Relaxed surfaces of Pt5HfSi (P4/mmm)

Miller indices refer to the conventional cell with roughly a = 4.0 Å, c = 7.0 Å. A slab's termination, or an adsorbate's site, needn't be the most stable one. Unless it was free, the lattice is the bulk crystal's, which may come from another functional.

A (001) slab (4 Hf, 20 Pt and 4 Si atoms), relaxed in r2SCAN:
28
Lattice="5.6534 0 0 0 5.6534 0 0 0 28.8405" pbc="T T F"
Si 0 0 7.882
Pt 1.464 1.464 8.959
Pt 4.189 1.464 8.959
Pt 1.464 4.189 8.959
Pt 4.189 4.189 8.959
Hf 2.827 0 10.916
Hf 0 2.827 10.916
Pt 0 0 10.956
Pt 2.827 2.827 10.962
Pt 1.411 1.411 12.967
Pt 4.242 1.411 12.967
Pt 1.411 4.242 12.967
Pt 4.242 4.242 12.967
Si 0 0 14.433
Si 2.827 2.827 14.407
Pt 1.415 1.415 15.874
Pt 4.238 1.415 15.874
Pt 1.415 4.238 15.874
Pt 4.238 4.238 15.874
Pt 0 0 17.879
Hf 2.827 0 17.924
Hf 0 2.827 17.924
Pt 2.827 2.827 17.884
Pt 1.363 1.363 19.882
Pt 4.291 1.363 19.882
Pt 1.363 4.291 19.882
Pt 4.291 4.291 19.882
Si 2.827 2.827 20.958

A (001) slab (2 Hf, 10 Pt and 2 Si atoms), relaxed in r2SCAN with the first 7 atoms held:
14
Lattice="3.9975 0 0 0 3.9975 0 0 0 27.3847" pbc="T T F"
Pt 0 0 10.96
Hf 1.999 1.999 10.96
Pt 1.999 0 12.964
Pt 0 1.999 12.964
Si 0 0 14.42
Pt 1.999 0 15.876
Pt 0 1.999 15.876
Si 0 0 7.596
Pt 1.999 0 8.915
Pt 0 1.999 8.915
Pt 0 0 17.907
Hf 1.999 1.999 17.937
Pt 1.999 0 19.791
Pt 0 1.999 19.791

A (112) slab (5 Hf, 25 Pt and 5 Si atoms), relaxed in r2SCAN:
35
Lattice="5.6534 0 0 0 8.9359 0 0 0 24.1033" pbc="T T F"
Pt 1.38 2.906 7.52
Pt 4.274 2.906 7.52
Pt 0 5.268 7.626
Si 2.827 0.837 7.708
Hf 2.827 5.312 7.779
Pt 1.43 7.75 7.869
Pt 4.224 7.75 7.869
Pt 1.411 1.087 9.687
Pt 4.242 1.087 9.687
Hf 0 3.559 9.796
Si 0 8.016 9.807
Pt 2.827 3.526 9.887
Pt 1.414 5.99 10.066
Pt 4.239 5.99 10.066
Pt 1.403 8.27 11.859
Pt 4.251 8.27 11.859
Pt 0 1.783 12.052
Hf 2.827 1.783 12.052
Si 2.827 6.251 12.052
Pt 1.403 4.231 12.244
Pt 4.251 4.231 12.244
Pt 1.414 6.511 14.038
Pt 4.239 6.511 14.038
Pt 2.827 0.039 14.216
Hf 0 0.006 14.307
Si 0 4.486 14.296
Pt 1.411 2.479 14.417
Pt 4.242 2.479 14.417
Pt 1.43 4.751 16.234
Pt 4.224 4.751 16.234
Hf 2.827 7.189 16.324
Si 2.827 2.728 16.395
Pt 0 7.233 16.477
Pt 1.38 0.659 16.583
Pt 4.274 0.659 16.583

A (113) slab (12 Hf, 60 Pt and 12 Si atoms), relaxed in r2SCAN:
84
Lattice="5.6534 0 0 0 21.8907 0 0 0 25.7231" pbc="T T F"
Pt 1.493 4.433 7.667
Pt 4.16 4.433 7.667
Si 0 2.662 7.822
Pt 1.408 15.28 7.84
Pt 4.246 15.28 7.84
Pt 2.827 6.645 8.37
Pt 0 17.507 8.365
Hf 0 6.633 8.505
Hf 2.827 17.485 8.571
Pt 1.395 8.945 9.083
Pt 4.258 8.945 9.083
Pt 1.414 19.808 9.103
Pt 4.239 19.808 9.103
Si 0 10.933 9.29
Si 2.827 21.741 9.282
Pt 1.456 1.898 9.464
Pt 4.197 1.898 9.464
Pt 1.439 12.913 9.494
Pt 4.215 12.913 9.494
Pt 0 4.304 10.134
Hf 2.827 4.397 10.073
Hf 0 15.286 10.111
Pt 2.827 15.221 10.202
Pt 1.412 6.714 10.86
Pt 4.241 6.714 10.86
Pt 1.407 17.643 10.926
Pt 4.246 17.643 10.926
Si 2.827 8.766 11.03
Si 0 19.678 11.087
Pt 1.411 10.768 11.304
Pt 4.242 10.768 11.304
Pt 1.412 21.7 11.32
Pt 4.241 21.7 11.32
Pt 2.827 2.175 11.92
Hf 2.827 13.096 11.948
Hf 0 2.158 11.959
Pt 0 13.107 11.954
Pt 1.417 4.523 12.599
Pt 4.236 4.523 12.599
Pt 1.406 15.464 12.657
Pt 4.247 15.464 12.657
Si 0 6.573 12.842
Si 2.827 17.499 12.881
Pt 1.421 8.608 13.066
Pt 4.233 8.608 13.066
Pt 1.41 19.549 13.124
Pt 4.244 19.549 13.124
Pt 0 0.006 13.804
Hf 2.827 0.023 13.764
Hf 0 10.975 13.775
Pt 2.827 10.964 13.769
Pt 1.414 2.371 14.403
Pt 4.239 2.371 14.403
Pt 1.416 13.304 14.419
Pt 4.238 13.304 14.419
Si 2.827 4.394 14.637
Si 0 15.305 14.693
Pt 1.419 6.429 14.798
Pt 4.234 6.429 14.798
Pt 1.415 17.357 14.863
Pt 4.239 17.357 14.863
Pt 0 8.851 15.521
Hf 2.827 8.785 15.612
Hf 0 19.674 15.65
Pt 2.827 19.767 15.589
Pt 1.388 11.158 16.229
Pt 4.265 11.158 16.229
Pt 1.371 0.283 16.259
Pt 4.283 0.283 16.259
Si 0 2.33 16.441
Si 2.827 13.139 16.434
Pt 1.413 4.263 16.62
Pt 4.241 4.263 16.62
Pt 1.431 15.126 16.64
Pt 4.222 15.126 16.64
Hf 0 6.586 17.152
Hf 2.827 17.439 17.218
Pt 2.827 6.565 17.358
Pt 0 17.426 17.353
Pt 1.419 8.792 17.883
Pt 4.234 8.792 17.883
Si 2.827 21.409 17.901
Pt 1.334 19.639 18.056
Pt 4.32 19.639 18.056

A (111) slab (8 Hf, 40 Pt and 8 Si atoms), relaxed in r2SCAN:
56
Lattice="5.6534 0 0 0 14.9506 0 0 0 25.4672" pbc="T T F"
Si 0 2.976 7.739
Pt 1.434 1.234 8.297
Pt 4.22 1.234 8.297
Pt 1.452 8.763 8.447
Pt 4.201 8.763 8.447
Pt 0 6.42 8.789
Pt 2.827 13.787 8.771
Hf 0 13.851 8.898
Hf 2.827 6.484 8.97
Pt 1.421 4.067 9.263
Pt 4.232 4.067 9.263
Pt 1.46 11.504 9.308
Pt 4.193 11.504 9.308
Si 2.827 2.159 10.061
Si 0 9.697 10.127
Pt 1.417 0.242 10.877
Pt 4.236 0.242 10.877
Pt 1.41 7.745 10.979
Pt 4.243 7.745 10.979
Hf 0 5.354 11.341
Hf 2.827 12.784 11.332
Pt 0 12.785 11.412
Pt 2.827 5.337 11.454
Pt 1.424 2.954 11.929
Pt 4.23 2.954 11.929
Pt 1.41 10.425 12.003
Pt 4.244 10.425 12.003
Si 0 1.058 12.679
Si 2.827 8.549 12.788
Pt 1.403 6.653 13.538
Pt 4.25 6.653 13.538
Pt 1.417 14.131 13.464
Pt 4.236 14.131 13.464
Pt 0 4.269 14.013
Hf 2.827 4.252 14.127
Hf 0 11.772 14.136
Pt 2.827 11.772 14.055
Pt 1.416 1.861 14.488
Pt 4.237 1.861 14.488
Pt 1.41 9.364 14.59
Pt 4.244 9.364 14.59
Si 2.827 14.86 15.34
Si 0 7.447 15.406
Pt 1.405 5.539 16.205
Pt 4.248 5.539 16.205
Pt 1.366 13.053 16.159
Pt 4.287 13.053 16.159
Hf 0 3.123 16.498
Hf 2.827 10.706 16.569
Pt 2.827 3.186 16.678
Pt 0 10.769 16.697
Pt 1.374 0.843 17.021
Pt 4.279 0.843 17.021
Pt 1.393 8.372 17.17
Pt 4.26 8.372 17.17
Si 2.827 6.631 17.728
